Relaxed structures: R-3m Bi2Te3(0001) on F-43m GaSb(111)A

4 cells of Bi2Te3(0001) on 4 of GaSb(111)A, with [2-1-10] along [10-1]; the film is strained by −1.7% and −1.7% in the plane and +1.9% along its normal. The learned potential PET-MAD placed the film on the substrate, for up to three pairs of terminations. DFT then relaxed up to 6 Å on each side of the interface, with the rest of the substrate held and the rest of the film rigid, and the same atoms of each slab alone.

The interface (24 Bi, 28 Ga, 28 Sb and 36 Te atoms), relaxed in r2SCAN+rVV10:
116
Lattice="8.6404 0 0 -4.3202 7.4828 0 0 0 69.12" pbc="T T F"
Ga 6.496 1.234 7.112
Sb -2.151 6.231 8.228
Sb -0.083 2.436 8.494
Sb 4.427 2.434 8.489
Sb 2.173 6.338 8.495
Ga 2.172 3.735 9.069
Ga -2.151 3.876 9.416
Ga -4.188 7.411 9.416
Ga -0.111 7.408 9.414
Sb 2.162 3.74 11.882
Sb -2.159 3.747 12.056
Sb -4.312 7.479 12.054
Sb -0.005 7.479 12.053
Ga 2.16 1.247 12.889
Ga 6.48 1.247 12.889
Ga 0 4.989 12.889
Ga 4.32 4.989 12.889
Sb 2.16 1.247 15.535
Sb 6.48 1.247 15.535
Sb 0 4.989 15.535
Sb 4.32 4.989 15.535
Ga 0 2.494 16.417
Ga 4.32 2.494 16.417
Ga -2.16 6.236 16.417
Ga 2.16 6.236 16.417
Sb 0 2.494 19.062
Sb 4.32 2.494 19.062
Sb -2.16 6.236 19.062
Sb 2.16 6.236 19.062
Ga 0 0 19.944
Ga 4.32 0 19.944
Ga -2.16 3.741 19.944
Ga 2.16 3.741 19.944
Sb 0 0 22.59
Sb 4.32 0 22.59
Sb -2.16 3.741 22.59
Sb 2.16 3.741 22.59
Ga 2.16 1.247 23.472
Ga 6.48 1.247 23.472
Ga 0 4.989 23.472
Ga 4.32 4.989 23.472
Sb 2.145 1.247 26.106
Sb 6.494 1.238 26.108
Sb -0.016 4.997 26.143
Sb 4.312 5 26.106
Ga 4.322 2.493 26.942
Ga -0.001 2.497 27.041
Ga -2.182 6.248 27.048
Ga 2.156 6.233 27.04
Sb 4.354 2.473 29.609
Sb 0.021 2.178 29.703
Sb -2.518 6.439 29.708
Sb 2.442 6.371 29.703
Ga -1.998 3.857 29.933
Ga -0.022 7.281 29.932
Ga 2.055 3.799 29.952
Te 8.614 0.009 32.832
Te 4.305 0.001 32.896
Te 2.15 3.741 32.894
Te 6.466 3.744 32.896
Bi 2.103 1.227 34.634
Bi 6.496 1.231 34.643
Bi -0.019 4.993 34.642
Bi 4.303 5.038 34.634
Te -0.018 2.499 36.689
Te 4.296 2.502 36.723
Te -2.177 6.239 36.682
Te 2.141 6.239 36.689
Bi 4.295 0.008 38.775
Bi 8.615 0.008 38.775
Bi 2.135 3.749 38.775
Bi 6.455 3.749 38.775
Te 2.135 1.255 40.531
Te 6.455 1.255 40.531
Te -0.026 4.997 40.531
Te 4.295 4.997 40.531
Te -0.026 2.502 43.6
Te 4.295 2.502 43.6
Te -2.186 6.244 43.6
Te 2.134 6.244 43.6
Bi 4.295 0.008 45.356
Bi 8.615 0.008 45.356
Bi 2.135 3.75 45.356
Bi 6.455 3.75 45.356
Te 2.135 1.255 47.432
Te 6.455 1.255 47.432
Te -0.026 4.997 47.432
Te 4.295 4.997 47.432
Bi -0.025 2.502 49.505
Bi 4.295 2.502 49.505
Bi -2.186 6.244 49.505
Bi 2.135 6.244 49.505
Te 4.295 0.008 51.261
Te 8.615 0.008 51.261
Te 2.135 3.749 51.261
Te 6.455 3.749 51.261
Te 2.134 1.255 54.331
Te 6.455 1.255 54.331
Te -0.026 4.997 54.331
Te 4.295 4.997 54.331
Bi -0.025 2.503 56.087
Bi 4.295 2.503 56.087
Bi -2.185 6.244 56.087
Bi 2.135 6.244 56.087
Te 4.293 0.013 58.157
Te 8.613 0.013 58.157
Te 2.133 3.754 58.157
Te 6.453 3.754 58.157
Bi 2.134 1.264 60.251
Bi 6.454 1.264 60.251
Bi -0.027 5.005 60.251
Bi 4.294 5.005 60.251
Te -0.027 2.511 61.995
Te 4.294 2.511 61.995
Te -2.187 6.253 61.995
Te 2.134 6.253 61.995

The strained slab of R-3m Bi2Te3(0001) alone (24 Bi and 36 Te atoms), relaxed in r2SCAN+rVV10:
60
Lattice="8.6404 0 0 -4.3202 7.4828 0 0 0 43.2" pbc="T T F"
Te 2.157 3.738 7.036
Te 6.478 3.738 7.036
Te -0.003 7.479 7.036
Te 4.317 7.479 7.036
Bi 2.158 1.244 8.78
Bi 6.478 1.244 8.78
Bi -0.003 4.985 8.78
Bi 4.318 4.985 8.78
Te -0.005 2.49 10.874
Te 4.315 2.49 10.874
Te -2.165 6.231 10.874
Te 2.155 6.231 10.874
Bi 2.152 3.734 12.944
Bi 6.473 3.734 12.944
Bi -0.008 7.475 12.944
Bi 4.312 7.475 12.944
Te 2.152 1.239 14.7
Te 6.472 1.239 14.7
Te -0.008 4.981 14.7
Te 4.312 4.981 14.7
Te -0.008 2.487 17.769
Te 4.312 2.487 17.769
Te -2.168 6.228 17.769
Te 2.152 6.228 17.769
Bi 2.152 3.734 19.525
Bi 6.473 3.734 19.525
Bi -0.008 7.476 19.525
Bi 4.313 7.476 19.525
Te 2.152 1.24 21.601
Te 6.473 1.24 21.601
Te -0.008 4.981 21.601
Te 4.312 4.981 21.601
Bi -0.008 2.487 23.674
Bi 4.312 2.487 23.674
Bi -2.168 6.228 23.674
Bi 2.152 6.228 23.674
Te 2.152 3.734 25.43
Te 6.472 3.734 25.43
Te -0.008 7.475 25.43
Te 4.312 7.475 25.43
Te 2.152 1.24 28.5
Te 6.472 1.24 28.5
Te -0.008 4.981 28.5
Te 4.312 4.981 28.5
Bi -0.008 2.487 30.255
Bi 4.313 2.487 30.255
Bi -2.168 6.229 30.255
Bi 2.152 6.229 30.255
Te 2.151 3.739 32.326
Te 6.471 3.739 32.326
Te -0.009 7.48 32.326
Te 4.311 7.48 32.326
Bi 2.151 1.248 34.42
Bi 6.472 1.248 34.42
Bi -0.009 4.989 34.42
Bi 4.311 4.989 34.42
Te -0.009 2.496 36.164
Te 4.312 2.496 36.164
Te -2.169 6.237 36.164
Te 2.151 6.237 36.164

The interface (24 Bi, 28 Ga, 28 Sb and 36 Te atoms), relaxed in r2SCAN+rVV10:
116
Lattice="8.6404 0 0 -4.3202 7.4828 0 0 0 69.12" pbc="T T F"
Sb 4.328 2.41 7.035
Sb -2.087 6.268 7.041
Sb 2.109 6.266 7.046
Ga 0.008 7.478 8.238
Ga 2.681 4.026 8.264
Ga 5.975 4.029 8.263
Ga 4.331 6.895 8.265
Sb 0.008 0.006 10.857
Sb -2.148 3.733 10.858
Sb 2.162 3.735 10.859
Sb 0.007 7.478 10.885
Ga 2.177 1.242 11.752
Ga 6.477 1.24 11.752
Ga 0.006 4.994 11.752
Ga 4.328 4.988 11.767
Sb 2.16 1.247 14.41
Sb 6.48 1.247 14.41
Sb 0 4.989 14.41
Sb 4.32 4.989 14.41
Ga 0 2.494 15.291
Ga 4.32 2.494 15.291
Ga -2.16 6.236 15.291
Ga 2.16 6.236 15.291
Sb 0 2.494 17.937
Sb 4.32 2.494 17.937
Sb -2.16 6.236 17.937
Sb 2.16 6.236 17.937
Ga 0 0 18.819
Ga 4.32 0 18.819
Ga -2.16 3.741 18.819
Ga 2.16 3.741 18.819
Sb 0 0 21.465
Sb 4.32 0 21.465
Sb -2.16 3.741 21.465
Sb 2.16 3.741 21.465
Ga 2.16 1.247 22.346
Ga 6.48 1.247 22.346
Ga 0 4.989 22.346
Ga 4.32 4.989 22.346
Sb 2.16 1.247 24.992
Sb 6.48 1.247 24.992
Sb 0 4.989 24.992
Sb 4.32 4.989 24.992
Ga 4.318 2.486 25.817
Ga -2.155 6.242 25.817
Ga 2.151 6.241 25.822
Ga -0.002 2.496 26.046
Sb 4.345 2.268 28.44
Sb -1.948 6.332 28.44
Sb 1.96 6.359 28.453
Sb 0.006 2.5 28.84
Ga 2.345 3.839 29.213
Ga 6.301 3.848 29.244
Ga 4.333 7.29 29.21
Ga 4.306 0.013 30.146
Sb 4.33 4.992 30.867
Te -0.007 2.524 32.939
Te 4.309 2.495 32.948
Te -2.146 6.28 32.946
Te 2.131 6.276 32.947
Bi -0.01 0.03 34.703
Bi -2.171 3.772 34.703
Bi 2.15 3.771 34.706
Bi 4.319 0.022 34.79
Te 2.144 1.281 36.8
Te 6.474 1.284 36.803
Te -0.013 5.012 36.803
Te 4.307 5.022 36.79
Bi -0.018 2.53 38.883
Bi 4.303 2.53 38.883
Bi -2.178 6.271 38.883
Bi 2.142 6.271 38.883
Te -0.018 0.035 40.639
Te 4.302 0.035 40.639
Te -2.178 3.777 40.639
Te 2.142 3.777 40.639
Te 2.142 1.282 43.709
Te 6.462 1.282 43.709
Te -0.018 5.024 43.709
Te 4.302 5.024 43.709
Bi -0.018 2.53 45.464
Bi 4.303 2.53 45.464
Bi -2.178 6.271 45.464
Bi 2.143 6.271 45.464
Te -0.018 0.035 47.54
Te 4.303 0.035 47.54
Te -2.178 3.777 47.54
Te 2.142 3.777 47.54
Bi 2.142 1.282 49.613
Bi 6.463 1.282 49.613
Bi -0.018 5.024 49.613
Bi 4.303 5.024 49.613
Te -0.018 2.53 51.369
Te 4.302 2.53 51.369
Te -2.178 6.271 51.369
Te 2.142 6.271 51.369
Te -0.018 0.035 54.439
Te 4.302 0.035 54.439
Te -2.178 3.777 54.439
Te 2.142 3.777 54.439
Bi 2.143 1.283 56.195
Bi 6.463 1.283 56.195
Bi -0.017 5.024 56.195
Bi 4.303 5.024 56.195
Te -0.019 2.534 58.265
Te 4.301 2.534 58.265
Te -2.179 6.276 58.265
Te 2.141 6.276 58.265
Bi -0.019 0.044 60.359
Bi 4.301 0.044 60.359
Bi -2.179 3.785 60.359
Bi 2.141 3.785 60.359
Te 2.141 1.291 62.103
Te 6.462 1.291 62.103
Te -0.019 5.033 62.103
Te 4.301 5.033 62.103
